Relaxed surfaces of Pb2Hf10Zn3Pd (Amm2)

Miller indices refer to the conventional cell with roughly a = 3.2 Å, b = 3.2 Å, c = 63.5 Å. A slab's termination, or an adsorbate's site, needn't be the most stable one. Unless it was free, the lattice is the bulk crystal's, which may come from another functional.

A (001) slab (20 Hf, 4 Pb, 2 Pd and 6 Zn atoms), relaxed in r2SCAN+rVV10 with the first 24 atoms held:
32
Lattice="4.5713 0 0 0.0216 4.5713 0 0 0 43.8202" pbc="T T F"
Hf 1.148 1.143 11.893
Hf 3.445 3.428 11.893
Zn 3.434 1.143 13.633
Zn 1.159 3.428 13.633
Hf 1.148 1.143 15.368
Hf 3.445 3.428 15.368
Hf 3.434 1.143 17.393
Hf 1.159 3.428 17.393
Pd 1.148 1.143 19.132
Pd 3.445 3.428 19.132
Hf 3.434 1.143 20.877
Hf 1.159 3.428 20.877
Hf 1.148 1.143 22.899
Hf 3.445 3.428 22.899
Zn 3.434 1.143 24.645
Zn 1.159 3.428 24.645
Hf 1.148 1.143 26.398
Hf 3.445 3.428 26.398
Hf 3.434 1.143 28.442
Hf 1.159 3.428 28.442
Zn 1.148 1.143 30.189
Zn 3.445 3.428 30.189
Hf 3.434 1.143 31.928
Hf 1.159 3.428 31.928
Pb 1.148 1.143 7.336
Pb 3.445 3.428 7.338
Hf 3.434 1.143 9.862
Hf 1.159 3.428 9.862
Hf 1.148 1.143 33.96
Hf 3.445 3.428 33.96
Pb 3.434 1.143 36.482
Pb 1.159 3.428 36.482

A (111) slab (50 Hf, 10 Pb, 5 Pd and 15 Zn atoms), relaxed in r2SCAN+rVV10 with the first 22 atoms held:
80
Lattice="4.5713 0 0 1.1374 31.9164 0 0 0 25.1686" pbc="T T F"
Hf 1.137 26.002 10.659
Hf 3.423 28.036 10.732
Pb 1.137 30.391 10.816
Pb 1.148 1.507 12.068
Hf 3.434 3.864 12.153
Hf 1.148 5.897 12.226
Zn 3.434 7.636 12.288
Hf 1.148 9.37 12.35
Hf 3.434 11.394 12.423
Pd 1.148 13.132 12.485
Hf 3.434 14.875 12.547
Hf 1.148 16.896 12.62
Zn 3.434 18.642 12.682
Hf 1.148 20.394 12.745
Hf 3.434 22.436 12.818
Zn 1.148 24.181 12.881
Hf 3.434 25.92 12.943
Hf 1.148 27.954 13.016
Pb 3.434 30.309 13.1
Pb 3.445 1.425 14.352
Hf 1.159 3.782 14.437
Hf 3.445 5.815 14.51
Pb 1.141 2.359 7.057
Zn 3.434 7.738 7.624
Hf 3.431 4.03 7.862
Hf 1.15 6.107 7.851
Hf 1.149 9.416 7.909
Hf 3.434 11.64 7.94
Pd 1.148 13.303 8.016
Zn 3.433 18.834 7.951
Hf 3.434 14.981 8.064
Pb 3.437 29.936 8.104
Hf 1.148 17.186 8.202
Zn 1.148 24.369 8.223
Hf 1.147 20.468 8.306
Hf 3.432 22.674 8.384
Hf 3.432 26 8.519
Hf 1.143 28.111 8.629
Pb 3.394 1.409 9.534
Hf 1.133 3.926 9.939
Hf 3.43 6.05 9.992
Hf 3.433 9.461 10.039
Zn 1.146 7.745 10.106
Hf 1.148 11.462 10.121
Pd 3.432 13.23 10.124
Hf 1.148 14.981 10.25
Hf 3.433 16.995 10.32
Hf 3.432 20.454 10.418
Zn 1.147 18.726 10.5
Hf 1.145 22.518 10.501
Zn 3.426 24.247 10.684
Zn 1.155 7.562 14.486
Hf 3.437 9.287 14.658
Hf 1.15 11.296 14.721
Pd 3.436 13.058 14.844
Hf 1.149 14.816 14.845
Hf 3.434 16.83 14.92
Zn 1.149 18.568 14.866
Hf 3.435 20.286 15.073
Hf 1.149 22.345 15.14
Zn 3.437 24.064 15.06
Hf 1.152 25.768 15.173
Hf 3.45 27.888 15.237
Pb 1.188 30.402 15.636
Hf 3.44 3.701 16.538
Hf 1.15 5.799 16.655
Hf 1.15 9.104 16.782
Zn 3.435 7.419 16.947
Hf 3.436 11.316 16.907
Pd 1.149 12.982 16.954
Hf 3.435 14.657 17.025
Hf 1.149 16.865 17.047
Pb 1.146 1.887 17.073
Hf 1.149 20.146 17.179
Hf 3.434 22.359 17.259
Hf 3.433 25.686 17.312
Hf 1.152 27.777 17.311
Zn 3.434 18.492 17.418
Zn 1.148 24.046 17.542
Pb 3.441 29.457 18.11

A (113) slab (50 Hf, 10 Pb, 5 Pd and 15 Zn atoms), relaxed in r2SCAN+rVV10 with the first 32 atoms held:
80
Lattice="4.5713 0 0 -1.1591 32.0797 0 0 0 27.1702" pbc="T T F"
Hf 3.401 17.462 11.418
Zn 1.116 19.198 11.605
Hf 3.401 20.941 11.792
Pb 1.127 1.907 12.045
Hf 1.116 22.973 12.011
Zn 3.401 24.71 12.197
Hf 3.412 4.251 12.297
Hf 1.116 26.439 12.383
Hf 1.127 6.274 12.515
Hf 3.401 28.463 12.601
Zn 3.412 8.004 12.7
Hf 1.127 9.73 12.886
Pb 1.116 30.806 12.853
Hf 3.412 11.743 13.102
Pd 1.127 13.472 13.288
Hf 3.412 15.207 13.475
Hf 1.127 17.217 13.691
Zn 3.412 18.954 13.877
Hf 1.127 20.697 14.065
Pb 3.423 1.662 14.318
Hf 3.412 22.729 14.283
Zn 1.127 24.465 14.47
Hf 1.137 4.007 14.57
Hf 3.412 26.195 14.656
Hf 3.423 6.03 14.787
Hf 1.127 28.219 14.873
Zn 1.137 7.76 14.973
Pb 3.412 30.562 15.125
Hf 3.423 9.486 15.159
Hf 1.137 11.498 15.375
Pd 3.423 13.228 15.561
Hf 1.137 14.963 15.747
Pb 1.13 3.097 7.163
Hf 3.417 4.682 8.064
Zn 3.414 8.432 8.066
Hf 1.13 6.772 8.167
Hf 1.127 10.081 8.46
Hf 3.412 12.294 8.641
Pd 1.124 13.952 8.837
Hf 3.406 15.609 9.016
Zn 3.404 19.485 9.23
Hf 1.118 17.789 9.274
Pb 3.429 1.941 9.604
Hf 1.118 21.113 9.638
Hf 3.403 23.267 9.867
Zn 1.118 24.97 9.858
Pb 3.42 30.53 10.041
Hf 1.128 4.483 10.113
Hf 3.407 26.623 10.22
Hf 3.414 6.586 10.299
Zn 1.128 8.264 10.531
Hf 1.118 28.704 10.521
Hf 3.412 9.982 10.589
Hf 1.126 11.968 10.807
Pd 3.408 13.718 10.942
Hf 1.121 15.466 11.191
Hf 3.418 16.98 15.974
Zn 1.13 18.723 16.049
Hf 3.414 20.422 16.378
Hf 3.422 3.765 16.647
Hf 1.126 22.47 16.59
Zn 3.411 24.196 16.639
Hf 1.124 25.883 16.867
Hf 1.132 5.837 16.951
Pb 1.12 1.948 17.137
Hf 3.411 27.983 17.064
Zn 3.421 7.475 17.312
Hf 1.136 9.181 17.302
Hf 3.422 11.362 17.546
Pb 1.109 30.527 17.571
Pd 1.136 13.003 17.74
Hf 3.421 14.656 17.902
Hf 1.132 16.854 18.091
Hf 1.128 20.132 18.469
Zn 3.416 18.458 18.575
Hf 3.412 22.338 18.705
Hf 3.409 25.673 18.996
Zn 1.125 24.001 19.095
Hf 1.122 27.776 19.109
Pb 3.408 29.371 20.003

A (102) slab (40 Hf, 8 Pb, 4 Pd and 12 Zn atoms), relaxed in r2SCAN+rVV10 with the first 26 atoms held:
64
Lattice="3.2247 0 0 -1.6124 32.0601 0 0 0 28.7183" pbc="T T F"
Hf 0 17.211 11.837
Pb 1.612 30.683 12.097
Zn 0 13.461 12.218
Hf 1.612 26.312 12.541
Hf 0 9.684 12.602
Hf 1.612 22.855 12.892
Hf 0 6.216 12.954
Pd 1.612 19.11 13.272
Pb 0 1.846 13.398
Hf 1.612 15.363 13.653
Hf 0 28.501 13.947
Hf 1.612 11.881 14.007
Zn 0 24.745 14.328
Zn 1.612 8.11 14.39
Hf 0 21.004 14.708
Hf 1.612 4.354 14.771
Hf 0 17.538 15.06
Pb 1.612 31.01 15.32
Zn 0 13.789 15.441
Hf 0 10.011 15.825
Hf 1.612 26.64 15.764
Hf 1.612 23.182 16.116
Hf 0 6.543 16.177
Pd 1.612 19.438 16.496
Pb 0 2.174 16.621
Hf 1.612 15.69 16.877
Hf 0 27.643 7.721
Zn 0 24.101 7.86
Hf 0 20.376 8.352
Hf 0 16.836 8.708
Pb 1.612 30.267 8.663
Zn 0 13.158 9.037
Pb 0 2.784 9.14
Hf 1.612 25.855 9.376
Hf 0 9.336 9.453
Hf 1.612 22.51 9.628
Hf 0 5.916 9.845
Pd 1.612 18.757 9.921
Hf 1.612 15.037 10.415
Hf 1.612 11.491 10.723
Hf 0 28.117 10.716
Zn 1.612 7.805 11.19
Zn 0 24.366 11.182
Hf 1.612 4.07 11.55
Hf 0 20.681 11.484
Hf 1.612 12.203 17.193
Hf 0 28.778 17.175
Zn 0 25.051 17.528
Zn 1.612 8.557 17.571
Hf 1.612 4.728 18.004
Hf 0 21.322 17.959
Hf 0 17.876 18.322
Zn 0 14.1 18.58
Hf 1.612 26.924 18.88
Hf 0 10.467 19.157
Hf 1.612 23.52 19.25
Hf 0 7.01 19.31
Pd 1.612 19.748 19.529
Pb 1.612 30.034 19.607
Hf 1.612 15.944 20.013
Pb 0 2.624 20.09
Hf 1.612 12.663 20.379
Zn 1.612 8.731 20.833
Hf 1.612 5.253 20.996

A (011) slab (40 Hf, 8 Pb, 4 Pd and 12 Zn atoms), relaxed in r2SCAN+rVV10 with the first 23 atoms held:
64
Lattice="3.24 0 0 0 31.9367 0 0 0 27.6923" pbc="T T F"
Hf 0 3.821 11.673
Zn 0 7.591 11.863
Hf 0 11.346 12.053
Hf 0 14.825 12.229
Zn 0 18.589 12.419
Hf 0 22.381 12.611
Hf 0 25.863 12.787
Pb 0 30.249 13.009
Pb 1.62 1.384 13.164
Hf 1.62 5.771 13.386
Hf 1.62 9.243 13.561
Pd 1.62 13.001 13.751
Hf 1.62 16.764 13.941
Hf 1.62 20.259 14.118
Zn 1.62 24.044 14.309
Hf 1.62 27.815 14.5
Hf 0 3.658 14.893
Zn 0 7.428 15.084
Hf 0 11.183 15.274
Hf 0 14.663 15.449
Zn 0 18.426 15.64
Hf 0 22.219 15.831
Hf 0 25.7 16.007
Hf 1.62 17.249 7.624
Hf 1.62 20.431 7.732
Zn 1.62 24.469 7.905
Hf 1.62 27.895 8.231
Hf 0 4.099 8.632
Zn 0 7.704 8.635
Hf 0 11.498 8.912
Hf 0 15.094 8.999
Hf 0 22.442 9.247
Zn 0 18.773 9.348
Pb 0 30.307 9.46
Pb 1.62 1.612 9.687
Hf 0 25.929 9.657
Hf 1.62 5.986 10.173
Hf 1.62 9.422 10.292
Pd 1.62 13.161 10.325
Hf 1.62 16.944 10.782
Hf 1.62 20.443 10.939
Zn 1.62 24.08 11.096
Hf 1.62 28.007 11.293
Pb 0 30.02 16.366
Pb 1.62 1.284 16.549
Hf 1.62 5.662 16.534
Hf 1.62 9.081 16.724
Pd 1.62 12.972 16.998
Hf 1.62 16.54 17.214
Hf 1.62 20.137 17.401
Zn 1.62 23.845 17.488
Hf 1.62 27.547 17.782
Hf 0 3.662 18.147
Zn 0 7.317 18.215
Hf 0 11.015 18.454
Hf 0 14.447 18.729
Zn 0 18.268 18.82
Hf 0 22.062 18.988
Hf 0 25.428 19.144
Hf 1.62 5.62 19.733
Hf 1.62 8.919 19.885
Pd 1.62 12.6 19.984
Pb 0 28.231 20.451
Pb 1.62 2.669 20.708

A (115) slab (50 Hf, 10 Pb, 5 Pd and 15 Zn atoms), relaxed in r2SCAN+rVV10 with the first 38 atoms held:
80
Lattice="4.5713 0 0 1.1158 32.4037 0 0 0 29.0814" pbc="T T F"
Pb 1.105 2.936 12
Hf 1.094 16.506 12.109
Hf 1.083 29.791 12.167
Hf 3.391 5.256 12.415
Hf 3.38 18.496 12.465
Pb 3.369 32.11 12.582
Hf 1.105 7.259 12.774
Zn 1.094 20.215 12.773
Zn 3.391 8.972 13.081
Hf 3.38 21.941 13.082
Hf 1.105 10.68 13.387
Hf 1.094 23.953 13.443
Hf 3.391 12.673 13.744
Zn 3.38 25.672 13.751
Pd 1.105 14.385 14.051
Hf 1.094 27.384 14.057
Pb 3.401 2.533 14.249
Hf 3.391 16.103 14.358
Hf 3.38 29.388 14.416
Hf 1.116 4.853 14.665
Hf 1.105 18.093 14.715
Pb 1.094 31.707 14.832
Hf 3.401 6.856 15.024
Zn 3.391 19.812 15.023
Zn 1.116 8.569 15.331
Hf 1.105 21.538 15.332
Hf 3.401 10.277 15.637
Hf 3.391 23.55 15.693
Hf 1.116 12.27 15.994
Zn 1.105 25.269 16.001
Pd 3.401 13.982 16.301
Hf 3.391 26.981 16.307
Pb 1.127 2.129 16.499
Hf 1.116 15.7 16.608
Hf 1.105 28.985 16.666
Hf 3.412 4.45 16.915
Hf 3.401 17.69 16.965
Pb 3.391 31.304 17.082
Pb 1.106 4.554 7.17
Hf 3.391 6.02 8.211
Hf 1.106 8.083 8.481
Zn 3.39 9.731 8.48
Hf 1.104 11.34 8.993
Hf 3.388 13.53 9.327
Pb 3.393 3.193 9.621
Pd 1.099 15.175 9.647
Hf 3.381 16.81 9.945
Hf 1.106 5.64 10.251
Hf 1.095 18.963 10.354
Zn 3.381 20.66 10.423
Hf 3.391 7.736 10.593
Zn 1.104 9.39 10.94
Hf 1.095 22.261 10.947
Hf 3.39 11.094 11.112
Hf 3.379 24.389 11.332
Zn 1.094 26.09 11.409
Hf 1.103 13.055 11.468
Pd 3.383 14.781 11.724
Hf 3.381 27.701 11.899
Hf 1.115 6.533 17.181
Zn 1.112 19.428 17.175
Hf 3.394 21.102 17.622
Zn 3.401 8.122 17.684
Hf 1.116 9.828 17.748
Hf 1.107 23.129 17.978
Hf 3.402 11.98 18.15
Zn 3.391 24.842 18.14
Pd 1.115 13.602 18.46
Hf 1.105 26.503 18.484
Hf 3.4 15.242 18.735
Hf 3.389 28.598 18.835
Hf 1.113 17.419 19.076
Pb 1.103 31.05 19.472
Zn 3.397 18.983 19.659
Hf 1.109 20.665 19.688
Hf 3.392 22.848 20.077
Zn 1.106 24.474 20.595
Hf 3.39 26.132 20.592
Hf 1.104 28.207 20.868
Pb 3.389 29.678 21.908

A (113) slab (50 Hf, 10 Pb, 5 Pd and 15 Zn atoms), relaxed in r2SCAN+rVV10 with the first 29 atoms held:
80
Lattice="4.5713 0 0 -1.1591 32.0797 0 0 0 26.1753" pbc="T T F"
Hf 3.412 11.743 11.083
Pd 1.127 13.472 11.268
Hf 3.412 15.207 11.455
Hf 1.127 17.217 11.671
Zn 3.412 18.954 11.858
Hf 1.127 20.697 12.045
Pb 3.423 1.662 12.298
Hf 3.412 22.729 12.264
Hf 1.137 4.007 12.55
Zn 1.127 24.465 12.45
Hf 3.412 26.195 12.636
Hf 3.423 6.03 12.767
Hf 1.127 28.219 12.854
Zn 1.137 7.76 12.953
Hf 3.423 9.486 13.139
Pb 3.412 30.562 13.105
Hf 1.137 11.498 13.355
Pd 3.423 13.228 13.541
Hf 1.137 14.963 13.727
Hf 3.423 16.973 13.944
Zn 1.137 18.71 14.13
Hf 3.423 20.453 14.318
Hf 1.137 22.485 14.536
Pb 1.148 1.418 14.57
Zn 3.423 24.221 14.723
Hf 3.434 3.763 14.822
Hf 1.137 25.951 14.909
Hf 1.148 5.786 15.04
Hf 3.423 27.975 15.126
Pb 3.411 2.917 7.33
Hf 1.128 21.134 7.727
Zn 1.131 25.038 7.838
Hf 3.414 23.302 7.873
Pb 3.414 30.437 8.01
Hf 1.13 4.514 8.267
Zn 1.131 8.206 8.304
Hf 3.416 26.583 8.282
Hf 3.42 6.574 8.416
Hf 1.124 28.626 8.525
Hf 3.417 9.863 8.722
Hf 1.129 12.071 8.925
Pd 3.414 13.706 9.085
Hf 1.128 15.358 9.281
Hf 3.413 17.524 9.514
Zn 1.127 19.089 9.5
Hf 3.413 20.935 9.726
Pb 1.088 1.807 9.751
Hf 1.128 22.992 9.988
Hf 3.405 4.239 10.338
Zn 3.415 24.671 10.289
Hf 1.128 26.374 10.409
Hf 1.13 6.351 10.553
Hf 3.404 28.481 10.634
Pb 1.116 30.922 10.636
Zn 3.415 8.028 10.788
Hf 1.131 9.742 10.842
Zn 3.43 7.526 15.137
Hf 1.141 9.223 15.432
Hf 3.425 11.213 15.64
Pb 1.163 30.476 15.602
Pd 1.14 12.956 15.867
Hf 3.424 14.689 15.99
Hf 1.138 16.703 16.228
Hf 1.135 20.185 16.448
Zn 3.421 18.619 16.529
Hf 3.419 22.316 16.714
Hf 1.143 3.532 16.912
Zn 1.132 23.992 17.059
Hf 3.414 25.687 17.064
Hf 3.426 5.615 17.18
Hf 1.129 27.786 17.184
Pb 3.422 1.687 17.318
Hf 3.425 8.885 17.544
Zn 1.139 7.199 17.597
Hf 1.139 11.071 17.823
Pd 3.424 12.727 17.989
Pb 3.418 29.402 18.077
Hf 1.138 14.363 18.173
Hf 3.424 16.524 18.282
Zn 1.139 18.201 18.479

A (117) slab (50 Hf, 10 Pb, 5 Pd and 15 Zn atoms), relaxed in r2SCAN+rVV10 with the first 50 atoms held:
80
Lattice="4.5713 0 0 -1.1807 32.8838 0 0 0 30.879" pbc="T T F"
Pb 1.083 4.561 11.934
Hf 1.072 14.712 12.124
Hf 1.062 24.003 12.097
Hf 3.369 6.848 12.508
Pd 3.358 16.399 12.547
Hf 3.347 25.986 12.595
Hf 1.083 8.821 13.003
Hf 1.072 18.092 12.971
Zn 1.062 27.68 13.019
Zn 3.369 10.509 13.426
Hf 3.347 29.367 13.443
Hf 3.358 20.053 13.463
Hf 1.083 12.193 13.848
Zn 1.072 21.747 13.888
Hf 1.062 31.342 13.938
Pb 3.38 4.005 14.151
Hf 3.369 14.156 14.341
Hf 3.358 23.447 14.314
Pb 4.528 0.743 14.511
Hf 1.094 6.292 14.724
Pd 1.083 15.843 14.764
Hf 1.072 25.43 14.812
Hf 3.38 8.265 15.219
Hf 3.369 17.536 15.188
Zn 3.358 27.124 15.236
Zn 1.094 9.953 15.643
Hf 1.083 19.497 15.68
Hf 1.072 28.811 15.66
Hf 3.38 11.637 16.065
Zn 3.369 21.191 16.105
Hf 3.358 30.786 16.155
Pb 1.105 3.449 16.368
Hf 1.083 22.891 16.531
Hf 1.094 13.6 16.557
Pb 2.253 0.187 16.728
Hf 3.391 5.736 16.941
Pd 3.38 15.287 16.981
Hf 3.369 24.874 17.029
Hf 1.105 7.709 17.436
Hf 1.094 16.98 17.405
Zn 1.083 26.568 17.453
Zn 3.391 9.397 17.86
Hf 3.38 18.941 17.897
Hf 3.369 28.255 17.877
Hf 1.105 11.081 18.282
Zn 1.094 20.635 18.322
Hf 1.083 30.23 18.372
Hf 3.38 22.335 18.748
Hf 3.391 13.044 18.774
Pb 3.369 32.515 18.945
Pb 1.082 6.498 7.236
Hf 3.367 7.905 8.355
Hf 1.081 9.949 8.775
Zn 3.364 11.596 8.905
Hf 1.077 13.177 9.528
Pb 3.368 4.997 9.597
Hf 3.36 15.333 10.028
Hf 1.083 7.394 10.369
Pd 1.073 16.939 10.423
Hf 3.357 18.54 10.842
Hf 3.367 9.448 10.858
Zn 1.079 11.076 11.317
Hf 1.069 20.67 11.39
Hf 3.363 12.77 11.616
Zn 3.351 22.38 11.602
Pd 1.099 14.702 19.099
Hf 1.088 24.312 19.272
Hf 3.381 16.335 19.472
Zn 3.373 26.002 19.553
Hf 1.094 18.478 20.009
Hf 1.085 27.63 20.017
Hf 3.369 29.684 20.512
Zn 3.378 20.075 20.624
Hf 1.092 21.75 20.835
Hf 3.374 23.882 21.347
Pb 1.084 32.09 21.291
Zn 1.087 25.455 21.983
Hf 3.371 27.111 22.093
Hf 1.084 29.167 22.518
Pb 3.37 30.58 23.636
